Relaxed structures: I222 Ag2BaSnSe4(100) on P-4m2 Si3Ge(112) [diamond structure (110)]

2 cells of Ag2BaSnSe4(100) on 3 of Si3Ge(112), with [010] along [11-1]; the film is strained by +3.7% and −1.7% in the plane and −1.1% along its normal. The learned potential PET-MAD placed the film on the substrate, for up to three pairs of terminations. DFT then relaxed up to 6 Å on each side of the interface, with the rest of the substrate held and the rest of the film rigid, and the same atoms of each slab alone.

The interface (28 Ag, 14 Ba, 36 Ge, 12 H, 56 Se, 108 Si and 14 Sn atoms), relaxed in r2SCAN+rVV10:
268
Lattice="0 7.7543 0 -16.4109 0 0 0 0 61.44" pbc="T T F"
H -12.831 1.839 6.722
H -7.36 1.839 6.722
H -1.89 1.839 6.722
H -15.883 3.796 6.708
H -10.412 3.796 6.708
H -4.942 3.796 6.708
H -12.786 5.804 6.692
H -7.316 5.804 6.692
H -1.846 5.804 6.692
H -15.926 7.722 6.735
H -10.456 7.722 6.735
H -4.986 7.722 6.735
Si -13.688 1.865 7.949
Si -8.218 1.865 7.949
Si -2.747 1.865 7.949
Si -15.004 3.798 7.915
Si -9.533 3.798 7.915
Si -4.063 3.798 7.915
Ge -13.694 5.775 7.932
Ge -8.224 5.775 7.932
Ge -2.753 5.775 7.932
Si -15.058 7.719 7.951
Si -9.588 7.719 7.951
Si -4.117 7.719 7.951
Si -12.296 1.853 9.836
Si -6.826 1.853 9.836
Si -1.355 1.853 9.836
Ge -16.405 3.818 9.844
Ge -10.935 3.818 9.844
Ge -5.465 3.818 9.844
Si -12.314 5.774 9.871
Si -6.844 5.774 9.871
Si -1.374 5.774 9.871
Si -10.944 7.686 9.863
Si -5.474 7.686 9.863
Si -0.004 7.686 9.863
Ge -13.676 1.874 11.787
Ge -8.206 1.874 11.787
Ge -2.736 1.874 11.787
Si -15.045 3.836 11.81
Si -9.575 3.836 11.81
Si -4.104 3.836 11.81
Si -13.674 5.747 11.792
Si -8.204 5.747 11.792
Si -2.733 5.747 11.792
Si -15.037 7.663 11.768
Si -9.567 7.663 11.768
Si -4.096 7.663 11.768
Si -12.308 1.885 13.743
Si -6.838 1.885 13.743
Si -1.368 1.885 13.743
Si -10.941 3.805 13.724
Si -5.47 3.805 13.724
Si 0 3.805 13.724
Si -12.308 5.724 13.705
Si -6.838 5.724 13.705
Si -1.368 5.724 13.705
Ge -10.941 7.682 13.724
Ge -5.47 7.682 13.724
Ge 0 7.682 13.724
Si -15.043 3.794 15.643
Si -9.573 3.794 15.643
Si -4.103 3.794 15.643
Si -13.676 1.875 15.663
Si -8.205 1.875 15.663
Si -2.735 1.875 15.663
Ge -13.676 5.752 15.663
Ge -8.205 5.752 15.663
Ge -2.735 5.752 15.663
Si -15.043 7.71 15.682
Si -9.573 7.71 15.682
Si -4.103 7.71 15.682
Si -12.308 1.865 17.582
Si -6.838 1.865 17.582
Si -1.368 1.865 17.582
Ge -10.941 3.823 17.601
Ge -5.47 3.823 17.601
Ge 0 3.823 17.601
Si -12.308 5.781 17.62
Si -6.838 5.781 17.62
Si -1.368 5.781 17.62
Si -10.941 7.7 17.601
Si -5.47 7.7 17.601
Si 0 7.7 17.601
Ge -13.676 1.893 19.54
Ge -8.205 1.893 19.54
Ge -2.735 1.893 19.54
Si -13.676 5.77 19.54
Si -8.205 5.77 19.54
Si -2.735 5.77 19.54
Si -15.043 7.69 19.52
Si -9.573 7.69 19.52
Si -4.103 7.69 19.52
Si -15.043 3.851 19.559
Si -9.573 3.851 19.559
Si -4.103 3.851 19.559
Si -12.308 1.922 21.497
Si -6.838 1.922 21.497
Si -1.368 1.922 21.497
Si -10.941 3.841 21.478
Si -5.47 3.841 21.478
Si 0 3.841 21.478
Si -12.308 5.76 21.459
Si -6.838 5.76 21.459
Si -1.368 5.76 21.459
Ge -10.941 7.718 21.478
Ge -5.47 7.718 21.478
Ge 0 7.718 21.478
Si -13.676 1.911 23.417
Si -8.205 1.911 23.417
Si -2.735 1.911 23.417
Si -15.043 3.831 23.398
Si -9.573 3.831 23.398
Si -4.103 3.831 23.398
Ge -13.676 5.789 23.417
Ge -8.205 5.789 23.417
Ge -2.735 5.789 23.417
Si -15.043 7.746 23.436
Si -9.573 7.746 23.436
Si -4.103 7.746 23.436
Si -12.272 1.883 25.281
Si -6.821 1.886 25.313
Ge -10.945 3.854 25.338
Si -6.779 5.815 25.333
Si -10.952 7.718 25.3
Si -1.434 1.895 25.431
Ge -5.441 3.842 25.401
Ge -0.017 3.826 25.37
Si -12.304 5.807 25.359
Si -1.385 5.817 25.399
Si -0.008 7.743 25.401
Si -5.423 7.751 25.412
Ge -8.222 1.898 27.222
Si -14.91 3.788 27.249
Si -8.206 5.779 27.169
Si -9.568 7.669 27.171
Ge -13.54 1.822 27.258
Si -9.561 3.857 27.273
Si -13.624 5.749 27.29
Si -2.838 5.848 27.271
Si -14.972 7.689 27.305
Si -4.201 0.025 27.488
Ge -2.783 1.995 27.473
Si -4.203 3.953 27.487
Si -1.227 5.774 28.963
Si -16.251 3.882 29.125
Si -6.987 5.963 29.139
Ge -10.938 7.378 29.1
Ge -0.057 0.096 29.174
Si -6.883 2.127 29.161
Si -10.927 3.737 29.162
Si -12.16 1.767 29.25
Si -12.478 5.506 29.35
Si -1.359 2.112 29.473
Si -5.577 4.041 29.468
Ge -5.577 0.124 29.552
Se -8.983 6.272 30.557
Se -8.481 2.283 30.825
Ag -14.301 4.448 30.805
Se -13.668 1.855 30.921
Se -2.181 5.626 31.03
Ag -10.328 4.02 31.598
Ag -2.247 2.857 31.678
Ag -5.117 3.627 31.84
Sn -0.027 7.072 31.791
Sn -7.688 0.14 32.284
Ba -12.233 7.208 32.53
Ba -4.107 7.294 32.817
Se -15.012 5.507 33.27
Se -1.173 0.866 33.529
Se -6.787 5.649 33.475
Se -9.646 0.892 33.77
Se -5.667 2.076 33.92
Se -2.582 4.516 34.021
Se -10.875 4.638 34.063
Se -13.888 1.602 34.293
Sn -12.34 3.115 35.543
Ag -9.692 6.839 35.498
Ag -1.284 6.941 35.488
Ag -14.746 6.991 35.524
Ba -16.382 3.202 35.636
Ba -8.244 3.239 35.633
Sn -4.076 3.218 35.582
Ag -6.75 6.945 35.678
Se -10.855 1.692 37.034
Se -2.65 1.692 37.034
Se -13.745 4.688 37.036
Se -5.539 4.688 37.036
Se -14.955 0.827 37.656
Se -6.749 0.827 37.656
Se -9.649 5.555 37.656
Se -1.444 5.555 37.656
Ag -13.784 3.179 39.108
Ag -10.816 3.197 39.112
Ag -5.579 3.179 39.108
Ag -2.611 3.197 39.112
Sn -16.403 7.067 39.105
Ba -12.301 7.07 39.108
Sn -8.198 7.067 39.105
Ba -4.095 7.07 39.108
Se -9.642 0.81 40.568
Se -1.437 0.81 40.568
Se -14.958 5.569 40.566
Se -6.752 5.569 40.566
Se -13.752 1.678 41.188
Se -5.547 1.678 41.188
Se -10.852 4.704 41.188
Se -2.647 4.704 41.188
Ba -16.403 3.193 42.641
Sn -12.3 3.189 42.637
Ba -8.198 3.193 42.641
Sn -4.095 3.189 42.637
Ag -14.919 7.074 42.644
Ag -9.681 7.057 42.64
Ag -6.714 7.074 42.644
Ag -1.476 7.057 42.64
Se -10.855 1.692 44.098
Se -2.65 1.692 44.098
Se -13.745 4.688 44.1
Se -5.539 4.688 44.1
Se -14.955 0.827 44.72
Se -6.749 0.827 44.72
Se -9.649 5.555 44.719
Se -1.444 5.555 44.719
Ag -13.784 3.179 46.172
Ag -10.816 3.197 46.176
Ag -5.579 3.179 46.172
Ag -2.611 3.197 46.176
Sn -16.403 7.067 46.169
Ba -12.301 7.07 46.172
Sn -8.198 7.067 46.169
Ba -4.095 7.07 46.172
Se -9.642 0.81 47.632
Se -1.437 0.81 47.632
Se -14.958 5.569 47.63
Se -6.752 5.569 47.63
Se -13.752 1.678 48.251
Se -5.547 1.678 48.251
Se -10.852 4.704 48.251
Se -2.647 4.704 48.251
Ba -16.405 3.194 49.594
Ba -8.199 3.194 49.594
Sn -12.303 3.191 49.702
Sn -4.097 3.191 49.702
Ag -9.742 7.007 49.772
Ag -1.536 7.007 49.772
Ag -14.845 7.14 49.766
Ag -6.64 7.14 49.766
Se -10.864 1.621 51.057
Se -2.659 1.621 51.057
Se -13.74 4.77 51.053
Se -5.534 4.77 51.053
Se -15.03 0.955 51.95
Se -6.824 0.955 51.95
Se -9.579 5.43 51.947
Se -1.373 5.43 51.947
Ba -12.301 7.073 53.029
Ba -4.096 7.073 53.029
Ag -9.609 2.907 53.078
Ag -1.403 2.907 53.078
Ag -14.973 3.471 53.077
Ag -6.768 3.471 53.077
Sn -16.405 7.066 53.436
Sn -8.2 7.066 53.436
Se -9.766 0.821 54.701
Se -1.561 0.821 54.701
Se -14.834 5.562 54.702
Se -6.628 5.562 54.702

The strained slab of I222 Ag2BaSnSe4(100) alone (28 Ag, 14 Ba, 56 Se and 14 Sn atoms), relaxed in r2SCAN+rVV10:
112
Lattice="0 7.7543 0 -16.4109 0 0 0 0 38.4" pbc="T T F"
Se -14.728 0.899 7.148
Se -6.519 0.906 7.149
Se -9.639 5.631 7.149
Se -1.437 5.624 7.149
Sn -16.287 7.14 8.408
Sn -8.079 7.146 8.408
Ag -14.902 2.969 8.795
Ag -6.684 2.976 8.796
Ag -9.471 3.562 8.796
Ag -1.278 3.556 8.797
Ba -12.183 7.143 8.823
Ba -3.978 7.143 8.822
Se -9.443 1.038 9.901
Se -1.239 1.035 9.9
Se -14.924 5.495 9.902
Se -6.717 5.498 9.901
Se -13.622 1.696 10.784
Se -5.416 1.695 10.787
Se -10.743 4.838 10.788
Se -2.538 4.839 10.79
Sn -12.182 3.265 12.142
Sn -3.977 3.265 12.142
Ag -14.755 7.089 12.068
Ag -6.548 7.085 12.071
Ag -9.617 7.202 12.072
Ag -1.412 7.206 12.075
Ba -16.285 3.267 12.274
Ba -8.08 3.266 12.274
Se -10.737 1.766 13.594
Se -2.532 1.766 13.594
Se -13.627 4.761 13.595
Se -5.421 4.761 13.595
Se -14.837 0.9 14.215
Se -6.631 0.9 14.215
Se -9.531 5.629 14.215
Se -1.326 5.629 14.215
Ag -13.666 3.253 15.668
Ag -10.698 3.271 15.671
Ag -5.461 3.253 15.668
Ag -2.493 3.271 15.671
Sn -16.285 7.14 15.664
Ba -12.183 7.144 15.668
Sn -8.08 7.14 15.664
Ba -3.977 7.144 15.668
Se -9.524 0.884 17.128
Se -1.319 0.884 17.128
Se -14.84 5.643 17.126
Se -6.635 5.643 17.126
Se -13.634 1.752 17.747
Se -5.429 1.752 17.747
Se -10.734 4.777 17.747
Se -2.529 4.777 17.747
Ba -16.285 3.266 19.2
Sn -12.182 3.263 19.196
Ba -8.08 3.266 19.2
Sn -3.977 3.263 19.196
Ag -14.801 7.148 19.203
Ag -9.564 7.13 19.2
Ag -6.596 7.148 19.203
Ag -1.358 7.13 19.2
Se -10.737 1.766 20.658
Se -2.532 1.766 20.658
Se -13.627 4.761 20.659
Se -5.421 4.761 20.659
Se -14.837 0.9 21.279
Se -6.631 0.9 21.279
Se -9.531 5.629 21.279
Se -1.326 5.629 21.279
Ag -13.666 3.253 22.732
Ag -10.698 3.271 22.735
Ag -5.461 3.253 22.732
Ag -2.493 3.271 22.735
Sn -16.285 7.14 22.728
Ba -12.183 7.144 22.732
Sn -8.08 7.14 22.728
Ba -3.977 7.144 22.732
Se -9.524 0.884 24.191
Se -1.319 0.884 24.191
Se -14.84 5.643 24.19
Se -6.635 5.643 24.19
Se -13.634 1.752 24.811
Se -5.429 1.752 24.811
Se -10.734 4.777 24.811
Se -2.529 4.777 24.811
Ba -16.287 3.268 26.154
Ba -8.081 3.268 26.154
Sn -12.185 3.265 26.262
Sn -3.979 3.265 26.262
Ag -9.624 7.081 26.332
Ag -1.418 7.081 26.332
Ag -14.727 7.213 26.325
Ag -6.522 7.213 26.325
Se -10.746 1.695 27.617
Se -2.541 1.695 27.617
Se -13.622 4.844 27.612
Se -5.416 4.844 27.612
Se -14.912 1.028 28.509
Se -6.706 1.028 28.509
Se -9.461 5.504 28.507
Se -1.255 5.504 28.507
Ag -9.491 2.981 29.638
Ag -1.285 2.981 29.638
Ag -14.855 3.545 29.637
Ag -6.65 3.545 29.637
Ba -12.183 7.147 29.588
Ba -3.978 7.147 29.588
Sn -16.287 7.14 29.995
Sn -8.082 7.14 29.995
Se -9.648 0.894 31.261
Se -1.443 0.894 31.261
Se -14.716 5.636 31.262
Se -6.511 5.636 31.262
